Relaxed crystal structures

MgTeO4 (Pbcn), relaxed in r2SCAN:
{"group": "Pbcn", "cell": {"a": 4.647, "b": 11.879, "c": 4.92}, "sites": [["Mg", "4c", 0, 0.1743, 0.25], ["Te", "4c", 0, 0.4232, 0.25], ["O", "8d", 0.2278, 0.4516, 0.5764], ["O", "8d", 0.2304, 0.3153, 0.0921]]}

RaTeO4 (Pbcn), relaxed in r2SCAN:
{"group": "Pbcn", "cell": {"a": 6.152, "b": 13.872, "c": 5.082}, "sites": [["Ra", "4c", 0, 0.1625, 0.25], ["Te", "4c", 0, 0.4344, 0.25], ["O", "8d", 0.1685, 0.4603, 0.5727], ["O", "8d", 0.2031, 0.3428, 0.1498]]}

BaTeO4 (P21/c), relaxed in r2SCAN:
{"group": "P2_1/n", "cell": {"a": 13.558, "b": 5.035, "c": 5.959, "beta": 93.32}, "sites": [["Ba", "4e", 0.1622, 0.1886, 0.0094], ["Te", "4e", 0.4331, 0.2492, 0.0165], ["O", "4e", 0.4742, 0.569, 0.1877], ["O", "4e", 0.4465, 0.9251, 0.838], ["O", "4e", 0.353, 0.1441, 0.2437], ["O", "4e", 0.3275, 0.3692, 0.8358]]}

ZnTeO4 (Pbcn), relaxed in r2SCAN:
{"group": "Pbcn", "cell": {"a": 4.635, "b": 11.958, "c": 4.93}, "sites": [["Zn", "4c", 0, 0.1744, 0.25], ["Te", "4c", 0, 0.4234, 0.25], ["O", "8d", 0.2284, 0.4523, 0.5754], ["O", "8d", 0.2327, 0.3158, 0.0928]]}
